Relaxed surfaces of NiCo3Si4 (P1)

Miller indices refer to the conventional cell with roughly a = 4.3 Å, b = 4.3 Å, c = 5.0 Å, alpha = 67.5°, beta = 90.0°, gamma = 90.0°. A slab's termination, or an adsorbate's site, needn't be the most stable one. Unless it was free, the lattice is the bulk crystal's, which may come from another functional.

A (001) slab (9 Co, 3 Ni and 12 Si atoms), relaxed in r2SCAN with the first 8 atoms held:
24
Lattice="4.3188 0 0 0.0155 4.3232 0 0 0 26.4357" pbc="T T F"
Ni 2.382 3.68 11.592
Si 0.181 2.753 11.666
Co 0.156 0.581 12.521
Si 2.378 1.493 12.482
Co 1.119 2.762 13.887
Si 3.228 3.652 13.959
Si 1.11 0.613 14.743
Co 3.225 1.505 14.843
Si 2.699 2.882 7.142
Ni 0.535 3.73 7.217
Si 0.551 1.57 7.753
Co 2.679 0.685 8.036
Co 3.652 2.757 9.39
Si 1.453 3.63 9.372
Si 3.671 0.613 10.132
Co 1.464 1.482 10.301
Ni 4.153 3.625 16.148
Si 1.951 2.725 16.277
Co 1.932 0.555 17.031
Si 4.142 1.425 17.065
Co 2.904 2.805 18.375
Si 0.729 3.654 18.693
Co 0.736 1.483 19.158
Si 2.892 0.681 19.257

A (010) slab (9 Co, 3 Ni and 12 Si atoms), relaxed in r2SCAN with the first 8 atoms held:
24
Lattice="4.3232 0 0 -0.015 4.9022 0 0 0 24.4942" pbc="T T F"
Co 3.68 0.901 11.047
Si 3.631 3.387 11.149
Si 1.509 1.694 11.366
Co 1.481 4.187 11.454
Si 2.761 0.149 13.134
Co 2.73 2.543 13.087
Ni 0.574 0.982 13.447
Si 0.584 3.372 13.396
Si 3.696 0.059 7.065
Co 3.681 2.53 7.184
Si 1.521 3.302 7.208
Co 1.535 0.88 7.464
Si 2.801 1.734 9.094
Co 2.762 4.111 9.101
Si 0.613 0.017 9.317
Ni 0.625 2.552 9.448
Co 3.612 4.241 15.04
Si 3.624 1.842 15.227
Si 1.462 0.115 15.429
Co 1.47 2.636 15.449
Co 2.686 0.983 17.078
Si 2.7 3.458 17.307
Ni 0.525 4.275 17.387
Si 0.539 1.825 17.476

A (102) slab (18 Co, 6 Ni and 24 Si atoms), relaxed in r2SCAN with the first 16 atoms held:
48
Lattice="4.3188 0 0 1.773 9.7668 0 0 0 24.8777" pbc="T T F"
Si 2.362 0.383 11.067
Co 3.225 5.32 11.118
Ni 4.124 7.845 11.283
Si 3.212 2.982 11.358
Si 1.11 4.484 11.448
Co 1.914 9.363 11.529
Co 1.103 2.163 11.712
Si 1.923 7.062 11.783
Co 3.21 1.502 13.146
Si 4.12 6.332 13.095
Ni 4.109 4.028 13.311
Si 4.969 8.931 13.386
Si 1.095 0.666 13.476
Co 1.898 5.545 13.557
Co 2.861 8.111 13.74
Si 1.907 3.244 13.811
Si 2.29 8.11 7.075
Si 1.432 0.913 7.336
Co 1.454 3.209 7.276
Ni 2.311 5.832 7.334
Si 3.641 2.492 7.351
Si 4.46 5.052 7.482
Co 4.411 7.378 7.565
Co 3.601 0.125 7.748
Si 2.369 4.275 8.999
Co 3.215 9.153 9.159
Ni 2.37 1.933 9.304
Si 3.193 6.803 9.324
Si 5.412 8.319 9.416
Co 4.447 3.516 9.543
Si 4.487 1.186 9.711
Co 5.401 6.022 9.758
Co 5.018 7.381 15.085
Si 4.102 2.426 15.169
Ni 4.139 0.119 15.316
Si 4.99 5.093 15.437
Co 1.891 1.695 15.515
Si 2.879 6.607 15.517
Co 2.869 4.252 15.702
Si 3.695 9.111 15.85
Co 0.686 3.508 17.099
Ni 1.655 6.007 17.347
Si 0.692 1.149 17.502
Si 2.841 2.693 17.489
Co 3.742 7.536 17.452
Si 1.616 8.323 17.495
Co 2.874 0.402 17.564
Si 3.788 5.278 17.773

A (101) slab (12 Co, 4 Ni and 16 Si atoms), relaxed in r2SCAN with the first 12 atoms held:
32
Lattice="4.3188 0 0 1.7574 6.2852 0 0 0 26.2281" pbc="T T F"
Co 5.422 4.434 10.761
Co 4.46 1.946 11.416
Ni 2.351 0.431 11.674
Co 3.21 4.272 12.332
Si 1.907 6.136 12.4
Si 1.095 3.588 12.914
Si 3.196 2.137 13.314
Co 1.088 1.475 13.913
Si 4.104 5.868 13.877
Co 1.883 5.272 14.568
Ni 4.093 3.757 14.825
Co 3.194 1.313 15.484
Si 1.515 1.647 7.085
Si 2.31 5.579 7.619
Co 3.66 1.183 7.715
Co 4.428 5.047 8.342
Ni 2.328 3.43 8.479
Si 4.483 2.881 9.024
Co 1.464 0.97 9.305
Si 3.661 0.282 9.772
Si 3.196 5.09 10.165
Si 2.366 2.562 10.691
Si 1.891 3.153 15.569
Si 1.083 0.631 16.068
Si 4.951 5.444 16.461
Co 2.835 4.758 16.941
Si 4.109 2.833 17.269
Co 1.941 2.264 17.693
Ni 4.165 0.67 17.963
Co 4.937 4.556 18.525
Si 1.973 0.144 18.63
Si 2.756 4.008 19.126
